Relaxed surfaces of MgHg4Se5 (I-4m2)

Miller indices refer to the conventional cell with roughly a = 4.4 Å, c = 30.9 Å. A slab's termination, or an adsorbate's site, needn't be the most stable one. Unless it was free, the lattice is the bulk crystal's, which may come from another functional.

A (001) slab (8 Hg, 2 Mg and 10 Se atoms), relaxed in RPBE with the first 15 atoms held:
20
Lattice="6.3023 0 0 0 6.3023 0 0 0 30.0077" pbc="T T F"
Hg 0 0 7.221
Se 1.747 1.748 7.455
Se 4.555 4.555 7.455
Hg 3.151 0 9.119
Hg 0 3.151 9.119
Se 4.727 1.576 10.723
Se 1.576 4.727 10.723
Hg 0 0 12.329
Hg 3.151 3.151 12.329
Se 1.576 1.576 13.94
Se 4.727 4.727 13.94
Mg 3.151 0 15.358
Mg 0 3.151 15.358
Se 4.727 1.576 16.777
Se 1.576 4.727 16.777
Hg 0 0 18.405
Hg 3.151 3.151 18.405
Se 1.747 1.405 20.069
Se 4.556 4.898 20.069
Hg 0 3.151 20.32

A (001) slab with C added as an adsorbate (1 C, 8 Hg, 2 Mg and 10 Se atoms), relaxed in RPBE with the first 15 atoms held:
21
Lattice="6.3023 0 0 0 6.3023 0 0 0 30.0077" pbc="T T F"
Hg 0 3.151 7.212
Se 1.746 1.404 7.452
Se 4.557 4.898 7.452
Hg 0 0 9.12
Hg 3.151 3.151 9.12
Se 4.727 1.576 10.731
Se 1.576 4.727 10.731
Mg 3.151 0 12.149
Mg 0 3.151 12.149
Se 1.576 1.576 13.568
Se 4.727 4.727 13.568
Hg 0 0 15.179
Hg 3.151 3.151 15.179
Se 4.727 1.576 16.785
Se 1.576 4.727 16.785
Hg 2.858 0.173 18.186
Hg 6.057 3.168 18.748
Se 2.922 1.357 20.484
Se 5.788 3.367 21.579
Hg 1.513 6.052 21.691
C 0.272 4.59 22.516

A (001) slab with C added as an adsorbate (1 C, 8 Hg, 2 Mg and 10 Se atoms), relaxed in RPBE with the first 15 atoms held:
21
Lattice="6.3023 0 0 0 6.3023 0 0 0 30.0077" pbc="T T F"
Hg 0 0 7.221
Se 1.747 1.748 7.455
Se 4.555 4.555 7.455
Hg 3.151 0 9.119
Hg 0 3.151 9.119
Se 4.727 1.576 10.723
Se 1.576 4.727 10.723
Hg 0 0 12.329
Hg 3.151 3.151 12.329
Se 1.576 1.576 13.94
Se 4.727 4.727 13.94
Mg 3.151 0 15.358
Mg 0 3.151 15.358
Se 4.727 1.576 16.777
Se 1.576 4.727 16.777
Hg 3.2 3.014 18.249
Hg 0.245 6.014 18.87
Se 2.397 3.618 20.621
Se 0.084 6.09 21.712
Hg 3.934 2.115 21.799
C 5.307 0.782 22.623

A (001) slab with C added as an adsorbate (1 C, 8 Hg, 2 Mg and 10 Se atoms), relaxed in RPBE with the first 15 atoms held:
21
Lattice="6.3023 0 0 0 6.3023 0 0 0 30.0077" pbc="T T F"
Hg 0 3.151 7.212
Se 1.746 1.404 7.452
Se 4.557 4.898 7.452
Hg 0 0 9.12
Hg 3.151 3.151 9.12
Se 4.727 1.576 10.731
Se 1.576 4.727 10.731
Mg 3.151 0 12.149
Mg 0 3.151 12.149
Se 1.576 1.576 13.568
Se 4.727 4.727 13.568
Hg 0 0 15.179
Hg 3.151 3.151 15.179
Se 4.727 1.576 16.785
Se 1.576 4.727 16.785
Hg 3.151 0 17.591
Hg 0 3.151 20.496
C 3.151 0 23.774
Se 2.018 1.279 23.764
Se 4.284 5.023 23.764
Hg 0 0 27.688

A (001) slab with C added as an adsorbate (1 C, 8 Hg, 2 Mg and 10 Se atoms), relaxed in RPBE with the first 15 atoms held:
21
Lattice="6.3023 0 0 0 6.3023 0 0 0 30.0077" pbc="T T F"
Hg 0 0 7.221
Se 1.747 1.748 7.455
Se 4.555 4.555 7.455
Hg 3.151 0 9.119
Hg 0 3.151 9.119
Se 4.727 1.576 10.723
Se 1.576 4.727 10.723
Hg 0 0 12.329
Hg 3.151 3.151 12.329
Se 1.576 1.576 13.94
Se 4.727 4.727 13.94
Mg 3.151 0 15.358
Mg 0 3.151 15.358
Se 4.727 1.576 16.777
Se 1.576 4.727 16.777
Hg 3.151 3.151 17.619
Hg 0 0 20.437
Se 2.005 1.882 23.633
C 3.151 3.151 23.64
Se 4.297 4.42 23.633
Hg 0 3.151 27.711

A (001) slab with C added as an adsorbate (1 C, 8 Hg, 2 Mg and 10 Se atoms), relaxed in RPBE with the first 15 atoms held:
21
Lattice="6.3023 0 0 0 6.3023 0 0 0 30.0077" pbc="T T F"
Hg 0 0 7.221
Se 1.747 1.748 7.455
Se 4.555 4.555 7.455
Hg 3.151 0 9.119
Hg 0 3.151 9.119
Se 4.727 1.576 10.723
Se 1.576 4.727 10.723
Hg 0 0 12.329
Hg 3.151 3.151 12.329
Se 1.576 1.576 13.94
Se 4.727 4.727 13.94
Mg 3.151 0 15.358
Mg 0 3.151 15.358
Se 4.727 1.576 16.777
Se 1.576 4.727 16.777
Hg 0.327 6.255 18.455
Hg 3.22 2.518 18.612
Hg 4.69 4.997 20.254
C 2.069 2.682 20.419
Se 0.605 1.55 20.584
Se 2.472 3.797 21.796

A (100) slab (20 Hg, 5 Mg and 25 Se atoms), relaxed in r2SCAN+rVV10:
50
Lattice="4.3223 0 0 0 30.3785 0 0 0 22.9645" pbc="T T F"
Se 0 4.526 6.932
Se 0 10.743 6.949
Se 0 16.59 6.88
Se 0 22.724 6.938
Se 0 28.99 7.09
Mg 2.161 15.52 7.585
Hg 2.161 3.309 7.708
Hg 2.161 9.516 7.714
Hg 2.161 21.494 7.701
Hg 2.161 27.754 7.789
Hg 0 5.932 9.144
Hg 0 17.914 9.149
Hg 0 12.121 9.188
Hg 0 24.096 9.173
Se 2.161 13.705 9.344
Mg 0 30.289 9.29
Se 2.161 1.32 9.38
Se 2.161 7.51 9.358
Se 2.161 19.497 9.356
Se 2.161 25.679 9.361
Hg 2.161 2.992 11.482
Se 0 4.546 11.482
Hg 2.161 9.134 11.482
Se 0 10.689 11.482
Mg 2.161 15.114 11.482
Se 0 16.522 11.482
Hg 2.161 21.117 11.482
Se 0 22.677 11.482
Hg 2.161 27.287 11.482
Se 0 28.893 11.482
Se 2.161 1.32 13.584
Se 2.161 7.51 13.606
Se 2.161 13.705 13.621
Se 2.161 19.497 13.608
Se 2.161 25.679 13.603
Mg 0 30.289 13.675
Hg 0 5.932 13.821
Hg 0 12.121 13.776
Hg 0 17.914 13.816
Hg 0 24.096 13.792
Hg 2.161 27.754 15.175
Hg 2.161 3.309 15.256
Hg 2.161 9.516 15.25
Hg 2.161 21.494 15.264
Mg 2.161 15.52 15.379
Se 0 28.99 15.875
Se 0 4.526 16.033
Se 0 10.743 16.015
Se 0 22.724 16.027
Se 0 16.59 16.084

A (1 1 10) slab (20 Hg, 5 Mg and 25 Se atoms), relaxed in r2SCAN+rVV10:
50
Lattice="6.1126 0 0 0 21.5462 0 0 0 23.1237" pbc="T T F"
Se 4.639 2.098 7.009
Se 4.569 6.449 7.004
Se 4.66 10.814 6.986
Se 4.555 15.118 7.052
Se 4.454 19.496 7.215
Hg 5.821 4.303 7.753
Hg 5.798 8.603 7.771
Hg 5.825 12.995 7.839
Hg 5.7 17.324 7.827
Mg 5.797 21.54 7.78
Hg 3.124 10.79 9.087
Hg 3.289 2.1 9.249
Hg 3.277 6.438 9.299
Hg 3.263 15.151 9.333
Se 1.696 4.266 9.425
Se 1.67 8.598 9.449
Mg 3.1 19.377 9.378
Se 1.639 21.493 9.356
Se 1.669 12.975 9.526
Se 1.608 17.279 9.499
Hg 0.066 4.175 11.524
Se 4.558 10.781 11.5
Se 4.641 19.271 11.477
Hg 0.015 21.521 11.476
Se 4.558 2.095 11.623
Se 4.713 6.438 11.562
Hg 0.066 8.7 11.6
Hg 0.015 12.901 11.647
Se 4.641 15.15 11.647
Mg 0.093 17.211 11.562
Se 1.608 17.142 13.625
Se 1.669 21.446 13.598
Se 1.67 4.278 13.675
Se 1.696 8.61 13.698
Mg 3.1 15.044 13.745
Hg 3.277 6.437 13.824
Se 1.639 12.929 13.768
Hg 3.263 19.27 13.79
Hg 3.289 10.776 13.875
Hg 3.124 2.086 14.036
Mg 5.797 12.882 15.343
Hg 5.7 17.098 15.297
Hg 5.825 21.427 15.285
Hg 5.798 4.273 15.352
Hg 5.821 8.573 15.371
Se 4.454 14.925 15.909
Se 4.66 2.061 16.138
Se 4.569 6.427 16.12
Se 4.639 10.778 16.115
Se 4.555 19.304 16.072

A (118) slab (40 Hg, 10 Mg and 50 Se atoms), relaxed in r2SCAN+rVV10 with the first 38 atoms held:
100
Lattice="12.2252 0 0 3.0563 19.4979 0 0 0 26.2246" pbc="T T F"
Se 4.584 11.709 11.051
Se 10.697 11.709 11.051
Hg 6.113 9.536 11.264
Hg 12.225 9.536 11.264
Se 4.584 7.37 11.482
Se 10.697 7.37 11.482
Hg 6.113 5.207 11.703
Hg 12.225 5.207 11.703
Se 4.584 3.042 11.922
Se 10.697 3.042 11.922
Hg 6.113 0.877 12.141
Hg 12.225 0.877 12.141
Se 7.641 18.211 12.361
Se 13.753 18.211 12.361
Hg 3.056 16.046 12.58
Hg 9.169 16.046 12.58
Se 7.641 13.872 12.792
Se 13.753 13.872 12.792
Mg 3.056 11.833 13.112
Mg 9.169 11.833 13.112
Se 7.641 9.793 13.432
Se 13.753 9.793 13.432
Hg 3.056 7.62 13.645
Hg 9.169 7.62 13.645
Se 1.528 5.454 13.863
Se 7.641 5.454 13.863
Hg 3.056 3.291 14.084
Hg 9.169 3.291 14.084
Se 1.528 1.126 14.303
Se 7.641 1.126 14.303
Hg 6.113 18.459 14.522
Hg 12.225 18.459 14.522
Se 4.584 16.295 14.742
Se 10.697 16.295 14.742
Hg 6.113 14.129 14.961
Hg 12.225 14.129 14.961
Se 4.584 11.956 15.173
Se 10.697 11.956 15.173
Se 11.292 7.178 7.235
Se 10.411 2.361 7.406
Se 4.491 2.444 7.461
Hg 11.107 4.758 7.518
Se 7.533 17.648 7.829
Se 13.722 17.796 7.833
Hg 5.723 0.288 8.448
Hg 6.194 3.933 8.388
Hg 11.932 0.482 8.482
Se 7.418 13.659 8.516
Se 13.537 13.685 8.51
Mg 2.636 15.777 8.838
Hg 9.539 7.862 8.904
Se 13.547 9.386 8.927
Mg 8.776 15.718 8.88
Se 7.457 9.328 8.967
Se 1.393 5.001 9.419
Hg 2.54 11.596 9.413
Hg 8.641 11.585 9.415
Se 7.852 5.252 9.625
Hg 9.254 2.941 9.723
Hg 3.077 3.083 9.708
Hg 2.513 7.321 9.838
Se 7.719 0.698 10.034
Se 1.687 0.728 10.076
Hg 6.202 17.968 10.096
Hg 12.37 18.019 10.067
Se 4.599 15.842 10.405
Se 10.747 15.877 10.431
Mg 6.095 13.767 10.692
Mg 12.215 13.768 10.687
Mg 6.112 9.917 15.541
Mg 12.2 9.88 15.53
Se 4.618 7.828 15.795
Se 10.729 7.785 15.817
Hg 6.206 5.685 16.126
Se 4.739 3.436 16.154
Se 10.776 3.48 16.186
Hg 12.369 5.665 16.163
Hg 8.625 16.369 16.382
Hg 6.134 1.087 16.514
Hg 12.304 1.233 16.496
Se 13.969 18.41 16.596
Hg 2.524 12.032 16.816
Hg 8.659 12.116 16.805
Se 7.494 18.679 16.81
Se 7.427 14.309 17.3
Se 13.578 14.304 17.254
Hg 3.424 15.787 17.316
Mg 2.651 7.88 17.362
Mg 8.765 7.955 17.37
Hg 2.756 3.667 17.748
Se 7.431 10.029 17.715
Se 13.527 9.956 17.709
Hg 9.255 0.231 17.834
Hg 8.779 3.882 17.775
Se 1.515 5.871 18.386
Se 7.519 6.012 18.399
Hg 4.969 18.906 18.712
Se 7.553 1.722 18.761
Se 1.221 1.807 18.823
Se 5.159 16.488 18.997

A (118) slab (40 Hg, 10 Mg and 50 Se atoms), relaxed in r2SCAN+rVV10 with the first 36 atoms held:
100
Lattice="12.2252 0 0 3.0563 19.4979 0 0 0 26.2246" pbc="T T F"
Mg 3.056 11.833 11.171
Mg 9.169 11.833 11.171
Se 7.641 9.793 11.491
Se 13.753 9.793 11.491
Hg 3.056 7.62 11.703
Hg 9.169 7.62 11.703
Se 1.528 5.454 11.922
Se 7.641 5.454 11.922
Hg 3.056 3.291 12.142
Hg 9.169 3.291 12.142
Se 1.528 1.126 12.361
Se 7.641 1.126 12.361
Hg 6.113 18.459 12.58
Hg 12.225 18.459 12.58
Se 4.584 16.295 12.801
Se 10.697 16.295 12.801
Hg 6.113 14.129 13.019
Hg 12.225 14.129 13.019
Se 4.584 11.956 13.232
Se 10.697 11.956 13.232
Mg 6.113 9.916 13.552
Mg 12.225 9.916 13.552
Se 4.584 7.877 13.872
Se 10.697 7.877 13.872
Hg 6.113 5.703 14.084
Hg 12.225 5.703 14.084
Se 4.584 3.538 14.303
Se 10.697 3.538 14.303
Hg 6.113 1.374 14.523
Hg 12.225 1.374 14.523
Se 7.641 18.707 14.742
Se 13.753 18.707 14.742
Hg 3.056 16.542 14.961
Hg 9.169 16.542 14.961
Se 7.641 14.379 15.182
Se 13.753 14.379 15.182
Se 2.032 9.55 7.177
Se 1.195 4.73 7.405
Se 7.507 4.876 7.46
Hg 1.849 7.139 7.466
Se 7.512 0.56 7.812
Se 1.463 0.734 7.811
Se 10.663 15.879 8.249
Se 4.572 15.841 8.277
Hg 8.731 2.715 8.425
Hg 9.225 6.347 8.385
Hg 2.765 2.895 8.489
Hg 5.695 18.129 8.755
Hg 12.558 10.243 8.902
Hg 11.914 18.076 8.851
Se 4.423 11.839 9.007
Se 10.513 11.778 9
Mg 5.782 13.905 9.349
Mg 11.796 13.898 9.296
Se 4.414 7.41 9.392
Se 10.899 7.641 9.622
Hg 12.292 5.328 9.734
Hg 6.1 5.507 9.732
Hg 5.56 9.699 9.817
Se 10.738 3.098 10.017
Hg 6.203 0.86 10.092
Hg 12.359 0.942 10.067
Se 4.741 3.131 10.079
Se 7.688 18.24 10.442
Hg 3.197 16.031 10.503
Hg 9.321 16.112 10.483
Se 13.884 18.263 10.496
Se 13.783 13.929 10.854
Se 7.744 13.956 10.905
Hg 3.137 12.237 15.495
Hg 9.287 12.272 15.506
Se 13.771 10.041 15.594
Se 7.658 10.086 15.574
Mg 3.039 7.973 15.973
Mg 9.135 8.023 15.961
Se 7.721 5.88 16.218
Se 1.53 5.889 16.256
Hg 11.689 18.781 16.382
Hg 9.134 3.538 16.465
Hg 3.113 3.66 16.48
Se 1.76 1.321 16.586
Se 7.497 1.589 16.813
Hg 5.606 14.441 16.827
Hg 11.737 14.534 16.817
Hg 5.651 10.156 17.231
Hg 11.776 10.249 17.237
Se 4.411 16.706 17.25
Se 10.484 16.719 17.297
Hg 6.492 18.182 17.299
Mg 5.72 6.004 17.719
Hg 12.311 2.631 17.811
Mg 11.739 6.166 17.752
Se 4.419 12.375 17.796
Se 10.546 12.453 17.805
Se 4.395 8.085 18.13
Se 10.429 8.227 18.15
Hg 4.977 1.778 18.707
Se 10.604 4.113 18.74
Se 4.314 4.181 18.797
Se 8.215 18.862 19.007

A (101) slab (12 Hg, 3 Mg and 15 Se atoms), relaxed in r2SCAN+rVV10 with the first 10 atoms held:
30
Lattice="4.3223 0 0 -2.1611 15.3422 0 0 0 26.503" pbc="T T F"
Hg 0 11.51 11.439
Se 2.161 13.055 11.659
Hg 2.161 2.006 12.27
Se 0 3.54 12.488
Hg 2.161 8.139 13.142
Se 0 9.671 13.36
Mg 2.161 14.125 13.994
Se 2.161 0.157 14.19
Hg 0 4.767 14.846
Se 2.161 6.301 15.064
Se 2.161 13.824 7.289
Hg 0 12.556 7.783
Se 0 4.257 7.872
Hg 2.161 2.937 8.457
Se 0 10.218 8.981
Hg 2.161 8.835 9.533
Mg 2.161 14.745 9.703
Se 2.161 0.765 9.882
Hg 0 5.103 10.359
Se 2.161 6.685 10.84
Se 2.161 12.33 15.793
Hg 0 10.698 15.938
Se 0 2.808 16.645
Hg 2.161 1.239 16.751
Hg 2.161 7.601 17.544
Mg 2.161 13.846 17.81
Se 0 9.073 17.884
Hg 0 4.638 18.536
Se 0 14.819 18.672
Se 2.161 5.69 19.43

A (001) slab (8 Hg, 2 Mg and 10 Se atoms), relaxed in r2SCAN+rVV10 with the first 10 atoms held:
20
Lattice="6.1126 0 0 0 6.1126 0 0 0 29.5093" pbc="T T F"
Se 4.584 1.528 11.806
Se 1.528 4.584 11.806
Hg 0 0 13.356
Hg 3.056 3.056 13.356
Se 1.528 1.528 14.903
Se 4.584 4.584 14.903
Hg 3.056 0 16.453
Hg 0 3.056 16.453
Se 4.584 1.528 18.013
Se 1.528 4.584 18.013
Hg 0 0 8.473
Se 1.731 1.731 8.619
Se 4.382 4.381 8.619
Hg 3.056 0 10.232
Hg 0 3.056 10.232
Mg 0 0 19.423
Mg 3.056 3.056 19.423
Se 1.729 1.328 20.871
Se 4.384 4.785 20.871
Hg 0 3.056 21.029

A (112) slab (24 Hg, 6 Mg and 30 Se atoms), relaxed in r2SCAN+rVV10:
60
Lattice="6.1126 0 0 0 15.4937 0 0 0 31.7498" pbc="T T F"
Se 5.274 2.393 7.516
Hg 1.884 14.105 7.598
Se 0.91 4.004 7.704
Se 4.435 7.578 8.218
Hg 0.055 9.299 8.455
Mg 6.056 0.292 8.809
Se 1.808 10.964 8.864
Hg 2.98 3.112 9.154
Se 4.524 13.86 9.442
Hg 5.946 5.758 9.496
Hg 3.143 8.954 10.198
Se 1.751 1.043 10.391
Hg 0.206 12.314 10.574
Se 4.499 4.159 11.024
Se 1.506 7.082 11.208
Mg 3.276 14.778 11.485
Se 4.714 10.311 11.832
Hg 0.063 2.337 11.966
Se 1.632 13.177 12.639
Hg 2.935 5.528 12.804
Hg 6.107 8.393 12.963
Se 4.713 0.477 13.238
Se 1.578 3.509 13.829
Hg 3.143 11.239 13.759
Se 4.641 6.669 14.413
Mg 0.121 14.275 14.406
Se 1.518 9.51 14.898
Hg 3.129 1.661 15.012
Hg 6.035 4.7 15.496
Se 4.636 12.603 15.535
Se 1.579 15.37 16.215
Hg 2.979 7.779 16.254
Hg 0.072 10.818 16.738
Se 4.574 2.97 16.852
Se 1.585 5.81 17.336
Mg 3.178 13.698 17.344
Se 4.634 8.97 17.921
Hg 0.087 1.24 17.991
Se 1.657 12.002 18.512
Hg 3.05 4.086 18.787
Hg 5.992 6.951 18.946
Se 4.688 14.796 19.11
Hg 3.119 10.142 19.784
Se 1.658 2.169 19.917
Mg 0.219 13.195 20.265
Se 4.562 5.397 20.542
Se 1.443 8.32 20.726
Hg 3.262 0.166 21.176
Se 4.808 11.437 21.359
Hg 0.086 3.525 21.552
Hg 2.89 6.722 22.254
Se 1.468 14.113 22.308
Hg 6.037 9.367 22.596
Se 4.864 1.516 22.886
Mg 2.999 12.187 22.941
Hg 3.112 3.18 23.295
Se 1.379 4.901 23.531
Se 3.966 8.475 24.046
Se 2.218 10.086 24.234
Hg 4.94 13.868 24.152

A (114) slab (32 Hg, 8 Mg and 40 Se atoms), relaxed in r2SCAN+rVV10 with the first 30 atoms held:
80
Lattice="12.2252 0 0 3.0563 16.3731 0 0 0 25.6613" pbc="T T F"
Hg 3.056 7.933 10.831
Hg 9.169 7.933 10.831
Se 4.584 12.526 11.032
Se 10.697 12.526 11.032
Hg 6.113 1.044 11.353
Hg 12.225 1.044 11.353
Se 1.528 5.924 11.67
Se 7.641 5.924 11.67
Mg 6.113 10.668 11.931
Mg 12.225 10.668 11.931
Se 7.641 15.412 12.193
Se 13.753 15.412 12.193
Hg 3.056 3.919 12.51
Hg 9.169 3.919 12.51
Se 4.584 8.81 12.831
Se 10.697 8.81 12.831
Hg 3.056 13.403 13.032
Hg 9.169 13.403 13.032
Se 1.528 1.911 13.349
Se 7.641 1.911 13.349
Hg 6.113 6.792 13.666
Hg 12.225 6.792 13.666
Se 7.641 11.385 13.867
Se 13.753 11.385 13.867
Hg 6.113 16.276 14.188
Hg 12.225 16.276 14.188
Se 4.584 4.783 14.505
Se 10.697 4.783 14.505
Mg 3.056 9.527 14.767
Mg 9.169 9.527 14.767
Se 10.963 11.471 7.043
Se 1.305 4.276 7.324
Se 7.416 4.05 7.36
Hg 11.036 9.228 7.984
Se 7.497 13.67 8.031
Se 13.648 13.587 8.071
Hg 9.209 15.349 8.521
Se 4.349 6.964 8.629
Hg 3.137 15.268 8.59
Se 10.396 6.936 8.729
Hg 3.018 3.427 8.818
Mg 9.33 11.986 8.843
Hg 9.223 3.437 8.867
Hg 6.078 8.613 9.077
Hg 12.577 5.539 9.324
Se 7.912 0.437 9.398
Se 1.797 0.461 9.408
Hg 6.355 5.231 9.354
Mg 2.542 11.886 9.604
Se 13.551 9.753 9.931
Se 7.779 10.136 10.033
Hg 12.192 14.547 10.176
Hg 6.135 14.578 10.151
Se 4.764 3.214 10.584
Se 10.966 3.302 10.635
Se 10.981 14.025 14.893
Se 4.735 14.029 14.964
Mg 12.285 9.615 15.17
Hg 6.01 2.759 15.312
Hg 12.25 2.77 15.369
Se 1.562 7.639 15.628
Se 7.648 7.708 15.695
Se 10.931 0.571 16.131
Hg 8.662 5.335 16.059
Se 4.731 0.575 16.206
Hg 6.317 11.82 16.274
Hg 2.897 13.965 16.644
Hg 9.13 13.961 16.552
Se 4.346 10.231 16.83
Hg 3.171 5.603 16.947
Se 10.525 10.098 16.867
Hg 9.138 2.019 17.012
Hg 3.009 2.137 17.009
Mg 5.573 8.086 17.208
Hg 11.967 12.101 17.26
Se 1.272 3.8 17.495
Se 7.388 3.672 17.556
Se 7.355 13.31 18.067
Se 13.408 13.74 18.386
Se 5.025 6.114 18.538
